Relaxed structures: Fd-3m Si(110) on R-3m KNdTe2(10-14)

6 cells of Si(110) on 3 of KNdTe2(10-14), with [1-1-1] along [20-2-1]; the film is strained by +3.6% and +3.1% in the plane and −1.5% along its normal. The learned potential PET-MAD placed the film on the substrate, for up to three pairs of terminations. DFT then relaxed up to 6 Å on each side of the interface, with the rest of the substrate held and the rest of the film rigid, and the same atoms of each slab alone.

The interface (H12K21Nd21Si144Te42), relaxed in r2SCAN+rVV10:
240
Lattice="0 9.6962 0 -13.7868 0 0 0 0 60.48" pbc="T T F"
Te -11.484 8.787 7.592
Te -6.888 8.787 7.592
Te -2.292 8.787 7.592
K -13.781 6.153 7.761
K -9.186 6.153 7.761
K -4.59 6.153 7.761
Te -11.488 3.461 7.919
Te -6.892 3.461 7.919
Te -2.297 3.461 7.919
Nd -13.784 1.187 8.003
Nd -9.188 1.187 8.003
Nd -4.592 1.187 8.003
Te -9.192 1.319 11.133
Te -4.596 1.319 11.133
Te -0.001 1.319 11.133
K -11.489 8.402 11.145
K -6.893 8.402 11.145
K -2.298 8.402 11.145
Nd -11.489 3.588 11.155
Nd -6.894 3.588 11.155
Nd -2.298 3.588 11.155
Te -9.196 5.808 11.286
Te -4.6 5.808 11.286
Te -0.004 5.808 11.286
Te -11.489 3.623 14.41
Te -6.893 3.623 14.41
Te -2.298 3.623 14.41
K -9.191 0.984 14.551
K -4.596 0.984 14.551
K 0 0.984 14.551
Nd -9.191 5.832 14.551
Nd -4.596 5.832 14.551
Nd 0 5.832 14.551
Te -11.489 8.041 14.692
Te -6.893 8.041 14.692
Te -2.298 8.041 14.692
Te -9.191 5.801 17.741
Te -4.596 5.801 17.741
Te 0 5.801 17.741
K -11.489 3.162 17.882
K -6.893 3.162 17.882
K -2.298 3.162 17.882
Nd -11.489 8.01 17.882
Nd -6.893 8.01 17.882
Nd -2.298 8.01 17.882
Te -9.191 0.523 18.023
Te -4.596 0.523 18.023
Te 0 0.523 18.023
Te -11.489 7.979 21.072
Te -6.893 7.979 21.072
Te -2.298 7.979 21.072
Nd -9.191 0.492 21.213
Nd -4.596 0.492 21.213
Nd 0 0.492 21.213
K -9.191 5.34 21.213
K -4.596 5.34 21.213
K 0 5.34 21.213
Te -11.489 2.701 21.354
Te -6.893 2.701 21.354
Te -2.298 2.701 21.354
Te -9.219 0.512 24.428
Te -4.588 0.514 24.402
Te -0.01 0.497 24.393
Nd -6.921 2.712 24.524
Nd -2.263 2.759 24.549
Nd -11.535 2.75 24.594
K -11.479 7.568 24.593
K -6.911 7.589 24.631
K -2.324 7.572 24.585
Te -4.596 4.95 24.668
Te -9.213 4.924 24.834
Te -0.008 4.99 25.066
Te -6.877 2.626 27.634
Te -11.621 2.431 27.74
Te -2.273 2.588 27.657
Nd -4.615 4.677 27.814
K -0.121 9.567 27.814
K -4.635 0.095 27.894
K -9.069 0.088 28.02
Nd -9.32 4.563 28.067
Te -11.206 7.127 28.277
Nd -13.669 4.79 28.498
Te -6.99 6.894 28.454
Te -2.643 7.074 28.638
Si -6.383 0.361 30.761
Si -1.662 3.723 30.784
Si -3.989 4.313 30.788
Si -11.122 4.353 30.813
Si -13.436 7.417 30.818
Si -6.229 7.65 30.806
Si -8.823 3.577 30.855
Si -11.189 6.711 30.898
Si -3.994 6.682 30.861
Si -1.611 1.382 31.109
Si -13.518 0.029 31.211
Si -8.416 1.344 31.299
Si -5.248 3.566 32.636
Si -7.515 4.387 32.648
Si -7.508 6.77 32.616
Si -9.771 7.592 32.595
Si -9.894 0.258 32.686
Si -3.014 0.331 32.666
Si -12.104 1.155 32.675
Si -5.259 1.177 32.665
Si -12.205 3.55 32.721
Si -2.911 7.639 32.719
Si -0.663 4.354 32.817
Si -0.72 6.749 32.801
Si -8.684 3.564 34.549
Si -10.974 6.766 34.522
Si -13.313 0.31 34.567
Si -6.4 0.326 34.56
Si -1.791 1.146 34.569
Si -8.66 1.156 34.557
Si -1.864 3.535 34.632
Si -10.961 4.355 34.567
Si -4.119 4.371 34.563
Si -4.134 6.785 34.571
Si -13.246 7.609 34.587
Si -6.392 7.616 34.55
Si -9.856 0.317 36.46
Si -2.962 0.317 36.46
Si -12.127 1.138 36.46
Si -5.234 1.138 36.46
Si -12.153 3.549 36.46
Si -5.26 3.549 36.46
Si -7.532 4.37 36.46
Si -0.639 4.37 36.46
Si -7.558 6.781 36.46
Si -0.664 6.781 36.46
Si -9.83 7.603 36.46
Si -2.936 7.603 36.46
Si -13.302 0.317 38.352
Si -6.409 0.317 38.352
Si -8.681 1.138 38.352
Si -1.787 1.138 38.352
Si -8.707 3.549 38.352
Si -1.813 3.549 38.352
Si -10.979 4.37 38.352
Si -4.085 4.37 38.352
Si -11.005 6.781 38.352
Si -4.111 6.781 38.352
Si -13.276 7.603 38.352
Si -6.383 7.603 38.352
Si -9.856 0.317 40.243
Si -2.962 0.317 40.243
Si -12.127 1.138 40.243
Si -5.234 1.138 40.243
Si -12.153 3.549 40.243
Si -5.26 3.549 40.243
Si -7.532 4.37 40.243
Si -0.639 4.37 40.243
Si -7.558 6.781 40.243
Si -0.664 6.781 40.243
Si -9.83 7.603 40.243
Si -2.936 7.603 40.243
Si -13.302 0.317 42.134
Si -6.409 0.317 42.134
Si -8.681 1.138 42.134
Si -1.787 1.138 42.134
Si -8.707 3.549 42.134
Si -1.813 3.549 42.134
Si -10.979 4.37 42.134
Si -4.085 4.37 42.134
Si -11.005 6.781 42.134
Si -4.111 6.781 42.134
Si -13.276 7.603 42.134
Si -6.383 7.603 42.134
Si -9.856 0.317 44.025
Si -2.962 0.317 44.025
Si -12.127 1.138 44.025
Si -5.234 1.138 44.025
Si -12.153 3.549 44.025
Si -5.26 3.549 44.025
Si -7.532 4.37 44.025
Si -0.639 4.37 44.025
Si -7.558 6.781 44.025
Si -0.664 6.781 44.025
Si -9.83 7.603 44.025
Si -2.936 7.603 44.025
Si -13.302 0.317 45.917
Si -6.409 0.317 45.917
Si -8.681 1.138 45.917
Si -1.787 1.138 45.917
Si -8.707 3.549 45.917
Si -1.813 3.549 45.917
Si -10.979 4.37 45.917
Si -4.085 4.37 45.917
Si -11.005 6.781 45.917
Si -4.111 6.781 45.917
Si -13.276 7.603 45.917
Si -6.383 7.603 45.917
Si -9.856 0.316 47.802
Si -2.962 0.316 47.802
Si -12.125 1.14 47.803
Si -5.232 1.14 47.803
Si -12.153 3.548 47.802
Si -5.26 3.548 47.802
Si -7.529 4.372 47.803
Si -0.636 4.372 47.803
Si -7.558 6.78 47.802
Si -0.664 6.78 47.802
Si -9.827 7.604 47.803
Si -2.934 7.604 47.803
Si -13.308 0.309 49.684
Si -6.415 0.309 49.684
Si -8.67 1.143 49.684
Si -1.777 1.143 49.684
Si -8.713 3.542 49.684
Si -1.819 3.542 49.684
Si -10.968 4.375 49.684
Si -4.075 4.375 49.684
Si -11.01 6.774 49.684
Si -4.117 6.774 49.684
Si -13.266 7.607 49.684
Si -6.373 7.607 49.684
Si -9.876 0.298 51.522
Si -2.983 0.298 51.522
Si -12.1 1.151 51.522
Si -5.207 1.151 51.522
Si -12.174 3.53 51.522
Si -5.281 3.53 51.522
Si -7.504 4.383 51.522
Si -0.611 4.383 51.522
Si -7.578 6.762 51.522
Si -0.685 6.762 51.522
Si -9.802 7.615 51.522
Si -2.909 7.615 51.522
H -12.742 0.694 52.793
H -5.849 0.694 52.793
H -9.234 0.758 52.792
H -2.341 0.758 52.792
H -8.147 3.926 52.793
H -1.253 3.926 52.793
H -11.532 3.99 52.792
H -4.638 3.99 52.792
H -10.444 7.158 52.793
H -6.936 7.222 52.792
H -3.551 7.158 52.793
H -0.043 7.222 52.792

The strained slab of Fd-3m Si(110) alone (H12Si144), relaxed in r2SCAN+rVV10:
156
Lattice="0 9.6962 0 -13.7868 0 0 0 0 35.84" pbc="T T F"
Si -6.393 0.351 6.938
Si -1.797 3.583 6.938
Si -10.989 6.815 6.938
Si -13.32 0.326 6.983
Si -8.724 3.558 6.984
Si -4.129 6.79 6.984
Si -8.434 1.315 7.578
Si -1.56 1.343 7.578
Si -3.838 4.547 7.578
Si -10.751 4.574 7.578
Si -13.03 7.779 7.578
Si -6.156 7.807 7.578
Si -9.962 0.253 8.906
Si -3.07 0.254 8.906
Si -12.171 1.119 8.874
Si -5.284 1.116 8.875
Si -12.261 3.486 8.905
Si -5.367 3.485 8.906
Si -0.688 4.348 8.875
Si -7.575 4.352 8.874
Si -7.666 6.718 8.905
Si -0.771 6.717 8.907
Si -9.88 7.58 8.876
Si -2.98 7.584 8.874
Si -13.315 0.322 10.771
Si -6.426 0.319 10.773
Si -8.689 1.149 10.757
Si -1.794 1.147 10.756
Si -8.719 3.554 10.771
Si -1.83 3.551 10.773
Si -10.985 4.378 10.756
Si -4.093 4.382 10.757
Si -11.021 6.783 10.773
Si -4.124 6.786 10.771
Si -13.285 7.614 10.757
Si -6.389 7.611 10.756
Si -9.87 0.321 12.66
Si -2.977 0.321 12.66
Si -12.142 1.142 12.66
Si -5.249 1.142 12.66
Si -12.168 3.553 12.66
Si -5.275 3.553 12.66
Si -7.546 4.374 12.66
Si -0.653 4.374 12.66
Si -7.572 6.785 12.66
Si -0.679 6.785 12.66
Si -9.844 7.606 12.66
Si -2.951 7.606 12.66
Si -13.317 0.321 14.551
Si -6.423 0.321 14.551
Si -8.695 1.142 14.551
Si -1.802 1.142 14.551
Si -8.721 3.553 14.551
Si -1.828 3.553 14.551
Si -10.993 4.374 14.551
Si -4.1 4.374 14.551
Si -11.019 6.785 14.551
Si -4.126 6.785 14.551
Si -13.291 7.606 14.551
Si -6.398 7.606 14.551
Si -9.87 0.321 16.442
Si -2.977 0.321 16.442
Si -12.142 1.142 16.442
Si -5.249 1.142 16.442
Si -12.168 3.553 16.442
Si -5.275 3.553 16.442
Si -7.546 4.374 16.442
Si -0.653 4.374 16.442
Si -7.572 6.785 16.442
Si -0.679 6.785 16.442
Si -9.844 7.606 16.442
Si -2.951 7.606 16.442
Si -13.317 0.321 18.334
Si -6.423 0.321 18.334
Si -8.695 1.142 18.333
Si -1.802 1.142 18.333
Si -8.721 3.553 18.334
Si -1.828 3.553 18.334
Si -10.993 4.374 18.333
Si -4.1 4.374 18.333
Si -11.019 6.785 18.334
Si -4.126 6.785 18.334
Si -13.291 7.606 18.333
Si -6.398 7.606 18.333
Si -9.87 0.321 20.225
Si -2.977 0.321 20.225
Si -12.142 1.142 20.225
Si -5.249 1.142 20.225
Si -12.168 3.553 20.225
Si -5.275 3.553 20.225
Si -7.546 4.374 20.225
Si -0.653 4.374 20.225
Si -7.572 6.785 20.225
Si -0.679 6.785 20.225
Si -9.844 7.606 20.225
Si -2.951 7.606 20.225
Si -13.317 0.321 22.116
Si -6.423 0.321 22.116
Si -8.695 1.142 22.116
Si -1.802 1.142 22.116
Si -8.721 3.553 22.116
Si -1.828 3.553 22.116
Si -10.993 4.374 22.116
Si -4.1 4.374 22.116
Si -11.019 6.785 22.116
Si -4.126 6.785 22.116
Si -13.291 7.606 22.116
Si -6.398 7.606 22.116
Si -9.87 0.32 24.001
Si -2.977 0.32 24.001
Si -12.14 1.143 24.002
Si -5.246 1.143 24.002
Si -12.168 3.552 24.001
Si -5.274 3.552 24.001
Si -7.544 4.375 24.002
Si -0.65 4.375 24.002
Si -7.572 6.784 24.001
Si -0.679 6.784 24.001
Si -9.842 7.608 24.002
Si -2.948 7.608 24.002
Si -13.323 0.313 25.883
Si -6.429 0.313 25.883
Si -8.685 1.147 25.883
Si -1.792 1.147 25.883
Si -8.727 3.546 25.883
Si -1.833 3.546 25.883
Si -10.983 4.379 25.883
Si -4.089 4.379 25.883
Si -11.025 6.778 25.883
Si -4.131 6.778 25.883
Si -13.281 7.611 25.883
Si -6.387 7.611 25.883
Si -9.891 0.302 27.721
Si -2.997 0.302 27.721
Si -12.114 1.155 27.721
Si -5.221 1.155 27.721
Si -12.189 3.534 27.721
Si -5.295 3.534 27.721
Si -7.519 4.387 27.721
Si -0.625 4.387 27.721
Si -7.593 6.766 27.721
Si -0.7 6.766 27.721
Si -9.817 7.619 27.721
Si -2.923 7.619 27.721
H -12.757 0.698 28.992
H -5.863 0.698 28.992
H -9.248 0.762 28.992
H -2.355 0.762 28.992
H -8.161 3.93 28.992
H -1.268 3.93 28.992
H -11.546 3.994 28.992
H -4.653 3.994 28.992
H -10.459 7.162 28.992
H -6.951 7.226 28.992
H -3.566 7.162 28.992
H -0.057 7.226 28.992
